Relaxed structures from a DFT study of interstitial H near the interface of amorphous Al2O3 on amorphous SiO2

They can include metastable forms and reference structures, such as a clean host or a free molecule. Learned potentials proposed many of the starting structures, and made any amorphous part.

A periodic cell (Al52HO148Si35, charge +1), relaxed in r2SCAN:
236
Lattice="11 0 0 0 11 0 0 0 24.3453" pbc="T T T"
Al 2.387 8.4 0.034
Al 5.362 0.995 0.124
Al 2.508 2.904 0.136
O 2.876 6.335 0.185
Si 7.134 7.409 0.237
O 4.192 8.697 0.345
O 1.055 1.947 0.37
Si 8.909 5.146 0.409
O 4.083 2.157 0.507
Al 6.007 4.807 0.577
O 2.378 10.283 0.599
Al 0.876 0.209 0.756
Al 10.527 2.804 0.846
O 7.661 4.344 1.143
O 9.457 1.528 1.184
O 6.075 6.536 1.169
Al 9.859 7.754 1.214
O 8.099 8.301 1.24
O 9.56 6.031 1.646
Al 3.839 10.003 1.601
O 5.143 0.184 1.732
O 1.864 7.984 1.687
O 2.644 3.703 1.766
Al 2.389 6.303 1.919
O 5.444 4.106 2.077
Al 4.179 2.945 2.177
O 10.927 3.544 2.402
O 0.619 10.856 2.507
Al 8.514 1.261 2.567
O 10.519 8.52 2.591
Al 7.419 9.088 2.816
O 7.5 10.831 2.779
Al 5.443 6.769 2.9
Al 1.259 9.182 2.861
Al 7.139 4.103 2.994
Al 10.328 5.144 2.997
O 1.209 5.535 2.976
O 5.81 8.457 2.952
O 7.091 2.266 3.102
Al 1.527 3.675 3.196
O 3.698 6.428 3.162
O 3.071 9.859 3.176
Al 5.932 0.854 3.252
O 4.42 1.984 3.632
O 8.765 4.373 3.702
Al 0.321 0.866 3.921
O 1.658 1.988 3.903
O 6.375 5.613 3.929
O 9.6 1.349 3.976
O 8.392 8.393 4.088
O 10.167 6.266 4.334
Al 10.196 7.995 4.321
O 2.773 4.056 4.441
O 0.97 8.564 4.511
Al 3.024 5.753 4.741
Al 3.865 10.28 4.678
O 5.551 10.82 4.674
Al 3.165 2.331 4.99
Al 9.127 5.19 5.347
Al 9.404 2.373 5.409
O 10.874 3.311 5.421
O 0.246 10.897 5.468
O 3.003 0.529 5.61
O 3.561 8.805 5.629
O 4.394 5.715 5.806
Al 6.213 5.947 5.751
Al 7.88 8.219 5.79
O 8.002 6.395 6.016
Al 1.871 8.335 5.957
O 8.377 3.65 6.084
O 1.979 6.59 6.089
O 7.972 10.038 6.12
Al 6.499 0.03 6.213
O 6.102 7.733 6.178
O 9.836 8.341 6.195
Al 9.693 10.43 6.442
Al 1.599 0.15 6.59
O 6.536 1.671 6.586
O 9.488 1.237 6.75
O 3.533 2.961 6.706
O 10.297 5.478 6.739
Al 4.727 8.532 6.905
Al 10.979 3.923 7.028
O 6.088 4.609 7.031
Al 7.082 3.168 7.138
Al 4.323 4.569 7.251
O 5.599 10.008 7.272
O 1.69 9.508 7.359
Al 9.806 6.932 7.588
O 1.268 1.449 7.717
O 1.546 4.237 7.691
Al 1.831 5.956 7.784
Al 2.509 2.806 8.248
O 10.116 10.477 8.196
Al 10.504 1.307 8.332
O 3.529 5.912 8.316
O 10.136 3.108 8.393
O 0.464 6.969 8.449
O 8.762 8.114 8.551
O 4.008 8.764 8.554
O 8.681 5.69 8.738
O 7.33 3.275 8.954
O 4.23 3.669 9.009
Al 2.428 9.385 9.019
Al 5.699 9.641 9.011
Al 8.918 9.72 9.228
Al 8.943 4.04 9.293
O 7.314 10.419 9.342
Al 7.717 6.987 9.4
O 5.047 0.153 9.739
O 6.229 7.942 9.672
Al 5.819 3.668 9.842
O 1.933 2.715 9.949
O 2.421 10.849 9.991
Al 3.712 5.349 10.1
O 10.82 1.023 10.193
O 1.771 5.442 10.181
Al 0.709 6.869 10.207
O 1.898 8.209 10.327
O 5.636 5.319 10.4
Al 6.662 0.672 10.536
Al 1.571 1.228 10.822
O 9.662 4.166 10.883
O 9.486 9.862 10.858
O 8.286 1.249 10.966
O 3.991 6.86 11.149
Al 4.015 10.832 11.128
Si 9.638 0.414 11.222
O 5.922 2.468 11.155
O 7.823 6.719 11.155
Al 5.836 6.987 11.234
O 10.384 7.247 11.222
Al 1.545 3.946 11.271
Si 2.926 7.985 11.645
O 3.308 4.155 11.739
O 3.698 9.319 11.902
O 5.802 10.947 11.963
O 3.067 0.976 12.092
Si 9.068 7.177 12.09
O 0.928 2.375 12.198
O 7.53 4.076 12.404
Si 9.117 4.214 12.373
O 0.849 4.97 12.555
O 10.177 0.62 12.735
Si 6.377 3.001 12.671
O 1.998 7.383 12.818
O 6.055 7.776 12.79
O 9.306 5.763 13.073
O 8.619 8.255 13.177
Si 10.794 1.997 13.332
Si 3.647 4.015 13.34
O 9.741 3.209 13.422
O 5.253 3.89 13.418
Si 6.083 0.263 13.526
Si 1.589 5.978 13.547
O 6.828 1.721 13.553
Si 3.219 1.083 13.73
H 10.062 5.861 13.726
Si 7.098 8.434 13.819
O 3.07 2.666 14.046
O 2.959 5.28 14.111
O 6.914 10.036 14.124
O 4.638 0.488 14.212
O 2.103 0.184 14.458
O 0.414 6.345 14.63
O 0.16 1.757 14.872
O 7.082 7.728 15.265
Si 1.052 0.629 15.615
O 0.21 10.383 16.149
Si 10.918 6.524 16.184
O 9.724 5.455 16.42
O 10.328 8.006 16.416
O 1.839 1.294 16.828
Si 6.854 7.863 16.861
O 1.172 6.241 17.128
O 5.372 7.323 17.199
Si 10.67 9.346 17.266
O 7.075 9.439 17.294
O 8.149 1.194 17.603
O 1.717 3.735 17.641
O 7.761 6.743 17.596
Si 8.802 5.531 17.774
O 3.184 8.34 17.909
O 8.175 4.025 17.975
Si 1.876 2.219 18.134
O 9.427 9.969 18.057
Si 7.951 10.6 18.081
Si 1.872 5.242 18.186
O 3.421 5.701 18.207
Si 4.205 7.13 18.269
O 0.704 8.964 18.428
Si 7.998 2.52 18.601
O 3.306 2.005 18.862
O 9.765 6.093 18.955
Si 2.194 9 18.996
O 0.747 1.735 19.213
O 6.51 2.283 19.232
O 2.598 10.52 19.257
O 1.124 5.288 19.628
O 7.279 10.767 19.555
O 4.709 7.258 19.819
Si 3.326 0.782 19.931
O 9.05 2.417 19.851
O 4.827 0.384 20.228
Si 6.325 0.947 20.159
Si 10.687 5.753 20.249
O 2.334 8.111 20.341
Si 0.798 1.394 20.82
O 9.75 4.697 21.022
Si 3.667 7.513 21.049
O 2.385 1.228 21.197
Si 9.581 3.133 21.223
O 10.982 0.09 21.281
O 0.002 6.835 21.37
O 0.066 2.597 21.604
O 6.624 1.34 21.665
O 3.375 6.184 21.905
O 4.314 8.619 22.032
O 9.912 8.966 22.128
O 8.547 2.865 22.432
Si 10.11 10.507 22.538
Si 0.017 7.869 22.601
O 8.692 0.251 22.719
Si 7.718 1.527 22.822
O 1.526 8.361 22.907
O 2.494 4.059 23.239
Si 3.432 5.356 23.292
Si 5.058 9.143 23.335
O 5.126 10.716 23.362
O 6.474 8.362 23.5
O 4.963 4.903 23.597
O 8.013 6.222 23.875
O 10.504 7.342 24.043
O 10.835 10.503 23.965
O 6.888 1.735 24.19
O 10.019 4.166 24.216

A periodic cell (Al52HO148Si35, charge +1), relaxed in r2SCAN:
236
Lattice="11 0 0 0 11 0 0 0 24.3453" pbc="T T T"
Al 2.394 8.398 0.038
Al 5.367 1.016 0.119
Al 2.513 2.926 0.148
O 2.893 6.349 0.201
Si 7.124 7.404 0.241
O 4.197 8.715 0.349
O 1.064 1.965 0.374
Si 8.909 5.147 0.408
O 4.088 2.177 0.509
Al 6.014 4.802 0.585
O 2.371 10.287 0.596
Al 0.876 0.225 0.738
Al 10.534 2.81 0.847
O 9.454 1.538 1.163
O 7.667 4.341 1.151
O 6.074 6.53 1.183
Al 9.845 7.761 1.202
O 8.086 8.298 1.241
O 9.555 6.036 1.644
Al 3.833 10.024 1.596
O 5.129 0.214 1.732
O 1.869 7.99 1.696
O 2.653 3.707 1.792
Al 2.392 6.31 1.936
O 5.45 4.106 2.088
Al 4.184 2.941 2.189
O 10.928 3.53 2.42
Al 8.502 1.249 2.532
O 0.608 10.886 2.489
O 10.498 8.551 2.566
Al 7.401 9.084 2.816
Al 1.246 9.212 2.837
O 7.484 10.826 2.757
Al 5.445 6.771 2.914
O 5.788 8.463 2.946
Al 7.134 4.098 2.995
Al 10.335 5.145 2.983
O 1.205 5.525 2.972
O 7.093 2.264 3.096
Al 5.931 0.862 3.246
Al 1.533 3.674 3.216
O 3.704 6.413 3.186
O 3.056 9.905 3.168
O 4.423 2.006 3.665
O 8.757 4.363 3.714
Al 0.31 0.893 3.908
O 9.573 1.324 3.949
O 1.678 1.984 3.91
O 6.368 5.609 3.957
O 8.361 8.374 4.086
O 10.143 6.285 4.299
Al 10.178 8.017 4.293
O 2.767 4.053 4.501
O 0.956 8.579 4.473
Al 3.854 10.312 4.667
O 5.542 10.842 4.664
Al 3.053 5.749 4.772
Al 3.162 2.341 5.031
Al 9.115 5.216 5.315
Al 9.36 2.326 5.386
O 10.866 3.207 5.414
O 0.227 10.889 5.433
O 3.001 0.55 5.645
O 3.544 8.814 5.579
Al 6.203 5.947 5.775
Al 7.878 8.228 5.814
O 4.381 5.746 5.895
Al 1.861 8.327 5.906
O 1.925 6.581 5.999
O 8.46 3.668 6.15
O 8.018 6.391 6.068
O 6.102 7.742 6.134
O 9.834 8.379 6.148
O 7.946 10.047 6.095
Al 6.5 0.068 6.194
Al 9.68 10.37 6.406
O 6.586 1.719 6.545
Al 1.568 0.102 6.556
O 9.455 1.183 6.731
O 10.339 5.489 6.68
Al 4.732 8.557 6.84
O 3.486 2.985 6.872
Al 10.788 3.852 7.007
O 6.092 4.607 7.044
Al 7.128 3.194 7.183
O 5.565 10.052 7.22
O 1.641 9.47 7.319
Al 4.311 4.613 7.389
Al 1.594 5.907 7.624
Al 9.701 6.871 7.582
O 1.156 1.345 7.71
O 1.349 4.179 7.675
Al 2.228 2.733 8.168
O 10.002 10.395 8.204
Al 10.399 1.216 8.326
O 3.232 5.845 8.308
O 8.52 8.056 8.35
O 10.103 3.017 8.444
O 0.364 6.978 8.442
O 3.979 8.762 8.447
O 8.832 5.691 8.795
O 7.445 3.304 8.971
Al 2.415 9.318 8.968
Al 5.629 9.684 8.963
Al 8.717 9.624 9.1
O 4.494 4.027 9.212
O 7.244 10.504 9.284
Al 9.044 4.049 9.404
Al 7.588 6.844 9.386
O 6.144 8.059 9.605
O 4.973 0.185 9.71
O 1.923 2.668 9.923
Al 6.086 3.938 9.933
O 2.369 10.754 9.983
Al 3.409 5.236 10.063
O 10.781 0.857 10.186
Al 0.666 6.871 10.195
O 2.016 8.059 10.222
O 1.574 5.364 10.273
O 6.454 5.629 10.262
Al 6.575 0.754 10.491
Al 1.561 1.16 10.804
O 8.26 1.157 10.943
O 9.336 9.707 10.866
O 9.804 4.192 10.971
O 4.122 6.64 11.043
O 8.051 7.396 10.995
O 5.982 2.55 11.102
Al 3.996 10.763 11.109
Si 9.592 0.35 11.224
Al 5.942 7.167 11.19
Al 1.373 3.896 11.357
O 10.611 7.506 11.376
Si 3.052 7.812 11.518
O 3.201 4.115 11.714
Si 9.218 8.168 11.742
O 3.877 9.137 11.696
O 5.763 0.001 11.938
O 2.999 0.848 12.093
O 0.851 2.28 12.163
O 7.575 4.087 12.319
Si 9.17 4.347 12.469
Si 6.43 3.03 12.643
O 10.138 0.5 12.727
O 0.835 4.885 12.736
O 2.142 7.27 12.718
O 6.174 7.796 12.8
O 9.212 5.783 13.193
O 8.736 8.557 13.217
Si 10.712 1.928 13.317
O 5.248 3.898 13.321
Si 3.638 3.996 13.296
O 9.658 3.115 13.381
Si 6.062 0.293 13.509
O 6.825 1.74 13.533
Si 1.648 5.966 13.59
Si 3.187 1.053 13.724
H 10.023 6.008 13.665
Si 7.195 8.493 13.832
O 3.054 2.64 13.983
O 3.03 5.256 14.12
O 6.87 10.077 14.138
O 4.618 0.493 14.198
O 2.094 0.161 14.49
O 0.615 6.513 14.707
O 0.11 1.692 14.845
O 7.189 7.774 15.268
Si 1.034 0.625 15.632
Si 0.001 6.567 16.209
O 0.212 10.389 16.205
O 9.838 5.453 16.416
O 10.331 8.014 16.475
O 1.816 1.352 16.81
Si 6.933 7.859 16.863
O 1.214 6.306 17.218
O 5.446 7.324 17.206
Si 10.69 9.344 17.322
O 7.142 9.43 17.329
O 8.205 1.183 17.626
O 7.83 6.718 17.574
O 1.744 3.778 17.652
Si 8.884 5.515 17.746
O 8.249 4.009 17.94
O 3.258 8.355 17.918
Si 1.881 2.255 18.129
Si 7.995 10.597 18.125
Si 1.92 5.273 18.227
O 3.477 5.715 18.236
O 9.472 9.969 18.153
Si 4.274 7.139 18.275
O 0.754 8.955 18.45
Si 8.045 2.525 18.598
O 3.313 2.02 18.847
O 9.815 6.059 18.961
Si 2.247 9.002 18.995
O 0.755 1.767 19.212
O 6.547 2.304 19.215
O 2.63 10.53 19.247
O 7.296 10.789 19.585
O 1.183 5.284 19.679
O 4.769 7.27 19.832
Si 3.341 0.801 19.918
O 9.071 2.439 19.872
O 4.844 0.422 20.224
Si 6.343 0.983 20.158
Si 10.731 5.751 20.262
O 2.381 8.112 20.34
Si 0.808 1.401 20.812
Si 3.712 7.52 21.048
O 9.798 4.71 21.064
O 2.395 1.234 21.186
Si 9.605 3.148 21.244
O 10.984 0.093 21.253
O 0.021 6.864 21.359
O 0.082 2.588 21.628
O 6.622 1.396 21.667
O 3.411 6.201 21.919
O 4.326 8.641 22.035
O 9.909 8.98 22.128
O 8.565 2.887 22.453
Si 10.109 10.526 22.514
Si 0.017 7.885 22.597
O 8.687 0.268 22.694
Si 7.725 1.551 22.82
O 1.524 8.372 22.919
O 2.492 4.084 23.255
Si 3.445 5.371 23.302
Si 5.066 9.157 23.339
O 5.145 10.729 23.368
O 6.471 8.358 23.503
O 4.969 4.9 23.609
O 8 6.215 23.878
O 10.836 10.538 23.94
O 10.492 7.347 24.034
O 6.897 1.75 24.196
O 10.034 4.179 24.228

A periodic cell (Al52HO148Si35, net moment 1 μB), relaxed in r2SCAN:
236
Lattice="11 0 0 0 11 0 0 0 24.3453" pbc="T T T"
Al 2.389 8.411 0.042
Al 5.353 0.999 0.133
Al 2.5 2.911 0.14
O 2.876 6.342 0.197
Si 7.127 7.417 0.243
O 1.049 1.95 0.367
Si 8.899 5.153 0.409
O 4.196 8.699 0.354
O 4.076 2.163 0.508
Al 5.997 4.817 0.58
O 2.392 10.293 0.597
Al 0.887 0.211 0.756
Al 10.518 2.806 0.843
O 7.649 4.348 1.133
O 9.441 1.534 1.173
O 6.068 6.544 1.173
Al 9.85 7.763 1.229
O 8.09 8.312 1.243
O 9.543 6.039 1.645
Al 3.844 10 1.617
O 5.138 0.19 1.738
O 1.864 7.997 1.692
O 2.635 3.706 1.766
Al 2.382 6.314 1.931
O 5.435 4.112 2.075
Al 4.169 2.952 2.181
O 10.916 3.54 2.398
O 0.622 10.857 2.503
Al 8.507 1.268 2.564
O 10.514 8.529 2.602
Al 7.407 9.094 2.827
O 7.495 10.837 2.781
O 1.184 5.537 2.948
Al 5.431 6.777 2.912
O 5.793 8.469 2.941
Al 1.258 9.184 2.878
Al 7.13 4.111 2.996
Al 10.317 5.145 2.99
O 7.084 2.273 3.096
Al 1.514 3.683 3.196
O 3.685 6.435 3.18
O 3.068 9.863 3.184
Al 5.926 0.863 3.261
O 4.417 1.994 3.632
O 8.757 4.382 3.686
Al 0.321 0.87 3.916
O 1.657 1.993 3.89
O 6.367 5.616 3.923
O 9.601 1.357 3.962
O 8.379 8.382 4.085
O 10.164 6.265 4.326
Al 10.192 7.993 4.332
O 2.761 4.069 4.434
O 0.978 8.542 4.516
Al 3.864 10.274 4.691
O 5.547 10.829 4.678
Al 3.026 5.756 4.778
Al 3.157 2.336 4.989
Al 9.129 5.188 5.345
Al 9.411 2.373 5.404
O 10.875 3.321 5.404
O 0.246 10.892 5.449
O 2.994 0.528 5.6
O 3.556 8.792 5.623
O 4.406 5.706 5.816
Al 6.22 5.939 5.756
Al 7.883 8.215 5.799
O 8.001 6.388 6.009
Al 1.867 8.321 5.975
O 8.373 3.645 6.056
O 1.99 6.581 6.128
O 7.971 10.04 6.106
Al 6.5 0.03 6.224
O 6.101 7.729 6.157
O 9.836 8.347 6.179
Al 9.693 10.425 6.436
Al 1.592 0.148 6.583
O 6.552 1.669 6.605
O 9.496 1.234 6.734
O 3.532 2.956 6.683
O 10.296 5.477 6.728
Al 4.724 8.514 6.901
Al 10.989 3.927 7.02
O 6.102 4.596 7.022
Al 7.112 3.167 7.154
Al 4.339 4.548 7.264
O 5.592 9.993 7.257
O 1.68 9.512 7.35
Al 9.812 6.912 7.611
O 1.268 1.454 7.698
O 1.558 4.232 7.677
Al 1.843 5.945 7.854
Al 2.522 2.802 8.246
O 10.12 10.479 8.181
Al 10.508 1.312 8.33
O 3.554 5.882 8.331
O 10.134 3.11 8.369
O 0.46 6.976 8.451
O 8.749 8.121 8.509
O 3.987 8.753 8.531
O 8.713 5.697 8.752
O 7.364 3.295 8.957
O 4.252 3.618 8.972
Al 2.419 9.39 9.015
Al 5.7 9.617 9
Al 8.925 9.714 9.221
Al 8.986 4.048 9.34
O 7.314 10.402 9.315
Al 7.735 7 9.406
O 6.213 7.926 9.622
O 5.045 0.128 9.712
Al 5.832 3.655 9.829
O 1.921 2.728 9.934
O 2.418 10.865 9.968
Al 3.717 5.338 10.125
O 1.751 5.459 10.148
O 10.826 1.036 10.174
Al 0.674 6.886 10.23
O 1.889 8.216 10.306
O 5.617 5.296 10.391
Al 6.661 0.657 10.508
Al 1.572 1.243 10.816
O 9.509 9.872 10.833
O 8.287 1.235 10.922
O 9.794 4.158 10.886
O 5.907 2.413 11.102
O 7.775 6.751 11.14
O 3.998 6.87 11.124
Al 4.019 10.836 11.108
Si 9.643 0.419 11.202
Al 5.855 6.977 11.225
O 10.315 7.259 11.174
Al 1.503 3.963 11.26
Si 2.927 7.988 11.62
O 3.311 4.158 11.672
O 3.688 9.328 11.874
O 5.807 10.925 11.938
O 3.078 0.986 12.068
Si 9.053 7.082 12.143
O 0.934 2.373 12.191
O 7.592 3.989 12.21
Si 9.175 4.295 12.38
Si 6.434 2.975 12.592
O 0.896 4.968 12.587
O 10.18 0.623 12.714
O 1.989 7.388 12.771
O 6.016 7.777 12.789
O 9.259 5.757 13.043
O 8.588 8.259 13.142
Si 10.778 2.013 13.312
O 5.306 3.885 13.315
Si 3.699 4.037 13.268
O 9.721 3.2 13.404
Si 6.095 0.256 13.497
O 6.856 1.705 13.506
Si 1.633 5.992 13.559
Si 3.238 1.115 13.702
Si 7.091 8.425 13.795
O 3.112 2.701 14
O 3.066 5.32 14.033
O 6.902 10.03 14.119
O 4.654 0.509 14.184
O 2.131 0.22 14.451
O 0.674 6.412 14.766
O 0.155 1.757 14.853
H 7.28 4.722 15.204
O 7.051 7.735 15.258
Si 1.059 0.647 15.592
O 0.233 10.39 16.134
Si 10.983 6.534 16.202
O 9.805 5.444 16.448
O 10.339 8.005 16.427
O 1.831 1.319 16.817
Si 6.87 7.849 16.852
O 5.402 7.289 17.241
Si 10.684 9.354 17.246
O 1.142 6.302 17.293
O 7.084 9.427 17.305
O 8.156 1.197 17.605
O 7.806 6.743 17.573
O 1.712 3.756 17.665
Si 8.848 5.531 17.764
O 3.21 8.333 17.916
O 8.204 4.026 17.972
O 9.442 9.984 18.043
Si 1.872 2.231 18.127
Si 7.961 10.597 18.074
Si 1.864 5.248 18.258
O 3.422 5.696 18.278
Si 4.22 7.118 18.294
O 0.719 9.003 18.421
Si 8.015 2.527 18.596
O 3.303 2.012 18.857
O 9.761 6.074 18.997
Si 2.206 9.001 18.984
O 0.749 1.729 19.209
O 6.527 2.295 19.234
O 2.63 10.515 19.254
O 7.288 10.773 19.552
O 1.122 5.228 19.71
O 4.718 7.274 19.847
Si 3.334 0.789 19.922
O 9.057 2.423 19.86
O 4.837 0.408 20.229
Si 6.339 0.957 20.153
Si 10.681 5.733 20.287
O 2.328 8.113 20.336
Si 0.801 1.396 20.814
O 9.73 4.698 21.078
Si 3.658 7.524 21.057
O 2.388 1.222 21.192
Si 9.585 3.128 21.237
O 10.972 0.102 21.285
O 0.003 6.825 21.398
O 0.08 2.604 21.601
O 6.637 1.341 21.664
O 3.365 6.197 21.917
O 4.293 8.634 22.046
O 9.92 8.967 22.129
O 8.569 2.835 22.455
Si 10.111 10.507 22.542
Si 0.02 7.871 22.613
O 8.679 0.222 22.737
Si 7.72 1.51 22.833
O 1.529 8.366 22.916
O 2.488 4.068 23.245
Si 3.425 5.366 23.299
Si 5.053 9.15 23.342
O 5.126 10.722 23.367
O 6.467 8.365 23.499
O 4.957 4.911 23.597
O 8.007 6.234 23.874
O 10.844 10.51 23.964
O 10.504 7.361 24.06
O 6.882 1.73 24.194
O 10.014 4.177 24.22

A periodic cell (Al52HO148Si35, net moment 1 μB), relaxed in r2SCAN:
236
Lattice="11 0 0 0 11 0 0 0 24.3453" pbc="T T T"
Al 2.401 8.408 0.035
Al 5.364 1.006 0.125
Al 2.517 2.926 0.142
O 2.889 6.348 0.187
Si 7.133 7.402 0.233
O 4.207 8.701 0.331
O 1.068 1.962 0.36
Si 8.907 5.139 0.403
O 4.092 2.177 0.498
Al 6.008 4.802 0.584
O 2.4 10.283 0.591
Al 0.905 0.221 0.736
Al 10.535 2.805 0.841
O 9.446 1.537 1.141
O 7.662 4.337 1.138
O 6.08 6.53 1.17
Al 9.85 7.754 1.206
O 8.094 8.3 1.228
O 9.557 6.029 1.633
Al 3.858 9.99 1.615
O 5.134 0.204 1.728
O 1.874 7.994 1.688
O 2.652 3.708 1.778
Al 2.391 6.309 1.928
O 5.444 4.108 2.083
Al 4.182 2.94 2.189
O 10.926 3.526 2.407
Al 8.506 1.253 2.525
O 0.619 10.881 2.479
O 10.504 8.547 2.565
O 7.489 10.83 2.747
Al 7.399 9.091 2.805
Al 1.251 9.205 2.846
O 1.195 5.524 2.948
Al 5.444 6.782 2.908
O 5.774 8.483 2.892
Al 7.127 4.1 3.001
Al 10.331 5.14 2.981
O 7.094 2.265 3.082
Al 5.932 0.863 3.248
Al 1.532 3.675 3.208
O 3.703 6.416 3.172
O 3.057 9.894 3.173
O 4.426 2.001 3.657
O 8.756 4.362 3.704
Al 0.32 0.887 3.904
O 9.586 1.333 3.932
O 1.678 1.99 3.901
O 6.368 5.619 3.945
O 8.353 8.37 4.071
O 10.139 6.282 4.294
Al 10.176 8.016 4.296
O 2.776 4.058 4.478
O 0.954 8.57 4.475
Al 3.85 10.312 4.678
O 5.543 10.835 4.659
Al 3.059 5.752 4.768
Al 3.168 2.348 5.032
Al 9.114 5.211 5.316
Al 9.357 2.334 5.373
O 10.854 3.235 5.402
O 0.235 10.892 5.429
O 3.003 0.562 5.642
O 3.54 8.814 5.588
Al 6.204 5.949 5.773
Al 7.872 8.23 5.802
O 4.384 5.744 5.89
Al 1.858 8.322 5.916
O 1.918 6.569 5.985
O 8.442 3.666 6.138
O 8.015 6.393 6.061
O 6.097 7.75 6.096
O 9.825 8.38 6.141
O 7.946 10.049 6.086
Al 6.495 0.064 6.196
Al 9.68 10.375 6.397
Al 1.574 0.11 6.564
O 6.57 1.713 6.558
O 9.456 1.19 6.715
O 10.33 5.491 6.683
Al 4.729 8.539 6.85
O 3.484 3.001 6.866
Al 10.795 3.857 7.008
O 6.093 4.616 7.054
Al 7.116 3.191 7.183
O 5.571 10.037 7.224
O 1.631 9.475 7.325
Al 4.312 4.62 7.388
Al 1.597 5.917 7.621
Al 9.693 6.871 7.588
O 1.145 1.36 7.712
O 1.35 4.187 7.687
Al 2.237 2.735 8.176
O 9.993 10.405 8.198
Al 10.387 1.224 8.319
O 3.234 5.858 8.311
O 10.094 3.025 8.442
O 8.514 8.059 8.355
O 0.356 6.972 8.451
O 3.978 8.773 8.466
O 8.821 5.693 8.798
O 7.436 3.302 8.976
Al 2.404 9.322 8.969
Al 5.621 9.686 8.97
Al 8.712 9.629 9.094
O 4.483 4.031 9.222
O 7.239 10.506 9.295
Al 9.033 4.053 9.403
Al 7.575 6.846 9.386
O 6.14 8.063 9.627
O 4.969 0.192 9.72
O 1.912 2.674 9.936
Al 6.077 3.938 9.936
O 2.362 10.751 10.006
Al 3.41 5.254 10.06
O 10.769 0.865 10.191
Al 0.661 6.875 10.2
O 2.012 8.062 10.239
O 1.582 5.372 10.295
O 6.451 5.625 10.285
Al 6.57 0.757 10.495
Al 1.549 1.16 10.805
O 9.335 9.706 10.867
O 8.248 1.155 10.971
O 9.768 4.191 10.984
O 8.054 7.389 11.001
O 5.982 2.562 11.124
O 4.119 6.647 11.059
Al 3.984 10.762 11.11
Si 9.585 0.35 11.227
Al 5.941 7.163 11.201
Al 1.385 3.895 11.363
O 10.617 7.504 11.4
Si 3.047 7.82 11.533
O 3.203 4.11 11.74
Si 9.219 8.171 11.738
O 3.863 9.147 11.736
O 5.759 0.002 11.948
O 3.007 0.862 12.101
O 0.85 2.281 12.175
O 7.557 4.103 12.384
Si 9.155 4.348 12.485
O 10.133 0.499 12.734
Si 6.42 3.031 12.667
O 0.834 4.881 12.748
O 2.15 7.269 12.742
O 6.173 7.789 12.816
O 9.216 5.782 13.216
O 8.735 8.564 13.216
Si 10.706 1.928 13.318
Si 3.628 3.985 13.32
O 9.656 3.116 13.394
O 5.236 3.88 13.367
Si 6.057 0.29 13.516
O 6.821 1.736 13.553
Si 1.651 5.962 13.596
H 10.052 6.017 13.633
Si 3.187 1.049 13.728
Si 7.198 8.494 13.831
O 3.039 2.632 14.013
O 3.021 5.246 14.148
O 4.616 0.49 14.215
O 6.862 10.073 14.153
O 2.094 0.149 14.491
O 0.616 6.513 14.714
O 0.104 1.686 14.85
O 7.204 7.772 15.272
Si 1.033 0.62 15.624
Si 10.996 6.564 16.208
O 0.212 10.384 16.206
O 9.836 5.45 16.426
O 10.324 8.01 16.482
O 1.816 1.345 16.806
Si 6.935 7.857 16.859
O 1.206 6.308 17.225
O 5.445 7.323 17.198
Si 10.69 9.342 17.322
O 7.142 9.427 17.332
O 8.207 1.182 17.625
O 1.748 3.777 17.644
O 7.825 6.716 17.584
Si 8.884 5.517 17.753
O 8.249 4.01 17.948
O 3.258 8.355 17.909
Si 1.884 2.254 18.119
Si 7.997 10.595 18.123
Si 1.917 5.271 18.225
O 3.474 5.715 18.231
O 9.473 9.968 18.154
Si 4.273 7.138 18.267
O 0.754 8.955 18.45
Si 8.049 2.523 18.599
O 3.317 2.019 18.836
O 9.813 6.065 18.968
Si 2.25 9.001 18.99
O 0.76 1.772 19.204
O 6.55 2.301 19.213
O 2.635 10.528 19.239
O 7.298 10.786 19.581
O 1.179 5.272 19.677
O 4.772 7.269 19.821
Si 3.344 0.801 19.909
O 9.076 2.435 19.87
O 4.847 0.423 20.216
Si 6.347 0.981 20.157
Si 10.731 5.748 20.267
O 2.387 8.109 20.331
Si 0.812 1.405 20.804
Si 3.719 7.52 21.044
O 9.793 4.706 21.06
O 10.984 0.098 21.235
O 2.399 1.235 21.175
Si 9.607 3.143 21.245
O 0.03 6.856 21.365
O 0.089 2.593 21.619
O 6.632 1.39 21.662
O 3.417 6.199 21.907
O 4.342 8.645 22.016
O 9.93 8.981 22.115
O 8.568 2.874 22.448
Si 10.124 10.527 22.507
Si 0.033 7.887 22.598
O 8.697 0.258 22.686
Si 7.73 1.538 22.825
O 1.542 8.374 22.905
O 2.501 4.079 23.239
Si 3.448 5.37 23.296
Si 5.077 9.153 23.331
O 5.159 10.726 23.355
O 6.482 8.352 23.485
O 4.975 4.904 23.595
O 8.015 6.217 23.866
O 10.868 10.548 23.92
O 10.509 7.362 24.035
O 6.897 1.736 24.19
O 10.031 4.173 24.215
